Relaxed crystal structures

VSbO3 (Pnma), relaxed in r2SCAN+U:
{"group": "Pnma", "cell": {"a": 5.851, "b": 7.627, "c": 5.286}, "sites": [["Sb", "4c", 0.0203, 0.25, 0.4852], ["V", "4a", 0, 0, 0], ["O", "4c", 0.4707, 0.25, 0.6284], ["O", "8d", 0.1918, 0.5518, 0.6573]]}

BiVO3 (P21/c), relaxed in r2SCAN+U:
{"group": "P2_1/c", "cell": {"a": 5.436, "b": 5.613, "c": 9.547, "beta": 124.39}, "sites": [["Bi", "4e", 0.2383, 0.0453, 0.7451], ["V", "2a", 0, 0, 0], ["V", "2d", 0.5, 0, 0.5], ["O", "4e", 0.1417, 0.2005, 0.4566], ["O", "4e", 0.2569, 0.7024, 0.4539], ["O", "4e", 0.3513, 0.0267, 0.2553]]}

CdVO3 (Pnma), relaxed in r2SCAN+U:
{"group": "Pnma", "cell": {"a": 5.294, "b": 7.655, "c": 5.264}, "sites": [["Cd", "4c", 0.0367, 0.25, 0.4946], ["V", "4a", 0, 0, 0], ["O", "4c", 0.4694, 0.25, 0.589], ["O", "8d", 0.2151, 0.546, 0.6934]]}

VSiO3 (Cmcm), relaxed in r2SCAN+U:
{"group": "Cmcm", "cell": {"a": 3.227, "b": 5.291, "c": 11.309}, "sites": [["V", "4a", 0, 0, 0], ["Si", "4c", 0, 0.3313, 0.25], ["O", "4c", 0, 0.9949, 0.25], ["O", "8f", 0, 0.3429, 0.1029]]}

ScVO3 (Pnma), relaxed in r2SCANh:
{"group": "Pnma", "cell": {"a": 5.322, "b": 7.657, "c": 5.026}, "sites": [["Sc", "4c", 0.0664, 0.25, 0.4792], ["V", "4a", 0, 0, 0], ["O", "4c", 0.4309, 0.25, 0.6434], ["O", "8d", 0.1945, 0.5741, 0.6867]]}

HfVO3 (P63/mmc), relaxed in r2SCAN+U:
{"group": "P6_3/mmc", "cell": {"a": 3.47, "c": 11.995}, "sites": [["Hf", "2c", "1/3", "2/3", 0.25], ["V", "2a", 0, 0, 0], ["O", "2b", 0, 0, 0.25], ["O", "4f", "1/3", "2/3", 0.0811]]}

HfVO3 (Pnma), relaxed in r2SCAN+U:
{"group": "Pnma", "cell": {"a": 5.606, "b": 7.774, "c": 5.33}, "sites": [["V", "4c", 0.046, 0.25, 0.4918], ["Hf", "4a", 0, 0, 0], ["O", "4c", 0.4267, 0.25, 0.6342], ["O", "8d", 0.1868, 0.5714, 0.6777]]}
